Relaxed surfaces of Al2Pd2Ge (P-3m1)

Miller indices refer to the conventional cell with roughly a = 4.2 Å, c = 10.3 Å. A slab's termination, or an adsorbate's site, needn't be the most stable one. Unless it was free, the lattice is the bulk crystal's, which may come from another functional.

A (0001) slab (4 Al, 2 Ge and 4 Pd atoms), relaxed in RPBE:
10
Lattice="4.3303 0 0 -2.1652 3.7502 0 0 0 23.267" pbc="T T F"
Ge 0 2.5 7.212
Pd 2.165 1.25 8.23
Al 0 0 8.896
Pd 0 2.5 9.921
Al 2.165 1.25 10.819
Al 0 2.5 12.448
Pd 2.165 1.25 13.346
Al 0 0 14.371
Pd 0 2.5 15.037
Ge 2.165 1.25 16.055

A (0001) slab with CO added as an adsorbate (12 Al, 1 C, 6 Ge, 1 O and 12 Pd atoms), relaxed in RPBE with the first 15 atoms held:
32
Lattice="0 7.5003 0 -6.4955 3.7502 0 0 0 23.267" pbc="T T F"
Ge -4.33 2.5 5.962
Ge 0 2.5 5.962
Ge -2.165 6.25 5.962
Pd -2.165 1.25 6.98
Pd -4.33 5 6.98
Pd 0 5 6.98
Al 0 0 7.646
Al -2.165 3.75 7.646
Al -4.33 7.5 7.646
Pd -4.33 2.5 8.671
Pd 0 2.5 8.671
Pd -2.165 6.25 8.671
Al -2.165 1.25 9.569
Al -4.33 5 9.569
Al 0 5 9.569
Al -4.332 2.512 11.164
Al -6.48 6.241 11.177
Al -2.177 6.246 11.164
Pd -2.143 1.262 12.13
Pd -6.494 8.725 12.13
Pd -4.362 5.019 12.171
Al -2.118 3.723 12.928
Al -0.012 0.019 13.031
Al -4.353 7.501 13.031
Pd -4.335 2.521 13.728
Pd -2.186 6.243 13.728
Pd -0.024 2.514 13.951
Ge -3.974 4.795 14.939
Ge -0.014 5.143 14.856
Ge -2.296 8.691 14.856
C -5.696 5.788 15.826
O -5.979 5.952 16.957

A (0001) slab with CO added as an adsorbate (12 Al, 1 C, 6 Ge, 1 O and 12 Pd atoms), relaxed in RPBE with the first 15 atoms held:
32
Lattice="0 7.5003 0 -6.4955 3.7502 0 0 0 23.267" pbc="T T F"
Ge -4.33 2.5 5.962
Ge 0 2.5 5.962
Ge -2.165 6.25 5.962
Pd -2.165 1.25 6.98
Pd -4.33 5 6.98
Pd 0 5 6.98
Al 0 0 7.646
Al -2.165 3.75 7.646
Al -4.33 7.5 7.646
Pd -4.33 2.5 8.671
Pd 0 2.5 8.671
Pd -2.165 6.25 8.671
Al -2.165 1.25 9.569
Al -4.33 5 9.569
Al 0 5 9.569
Al 0 2.495 11.176
Al -2.164 6.248 11.155
Al -4.332 9.998 11.155
Pd -2.121 1.276 12.153
Pd 0 4.94 12.153
Pd -4.375 5.026 12.153
Al 0 0.015 12.974
Al -2.149 3.738 12.983
Al -4.346 7.489 12.983
Pd -2.162 6.25 13.711
Pd -4.333 10 13.711
Pd 0 2.492 13.959
Ge -4.063 4.847 14.9
Ge 0 5.296 14.9
Ge -2.433 8.597 14.9
C 0 2.483 15.921
O 0 2.481 17.078

A (0001) slab (12 Al, 6 Ge and 12 Pd atoms), relaxed in RPBE with the first 15 atoms held:
30
Lattice="0 7.5003 0 -6.4955 3.7502 0 0 0 23.267" pbc="T T F"
Ge -4.33 2.5 5.962
Ge 0 2.5 5.962
Ge -2.165 6.25 5.962
Pd -2.165 1.25 6.98
Pd -4.33 5 6.98
Pd 0 5 6.98
Al 0 0 7.646
Al -2.165 3.75 7.646
Al -4.33 7.5 7.646
Pd -4.33 2.5 8.671
Pd 0 2.5 8.671
Pd -2.165 6.25 8.671
Al -2.165 1.25 9.569
Al -4.33 5 9.569
Al 0 5 9.569
Al -4.345 2.509 11.188
Al -0.016 2.509 11.189
Al -2.181 6.258 11.188
Pd -4.351 5.012 12.095
Pd -0.02 5.013 12.095
Pd -2.187 8.762 12.095
Al -0.02 0.012 13.093
Al -2.185 3.761 13.095
Al -4.351 7.511 13.093
Pd -4.352 2.512 13.789
Pd -0.021 2.512 13.788
Pd -2.186 6.263 13.789
Ge -2.187 1.263 14.819
Ge -4.343 5.007 14.821
Ge -0.022 5.013 14.819
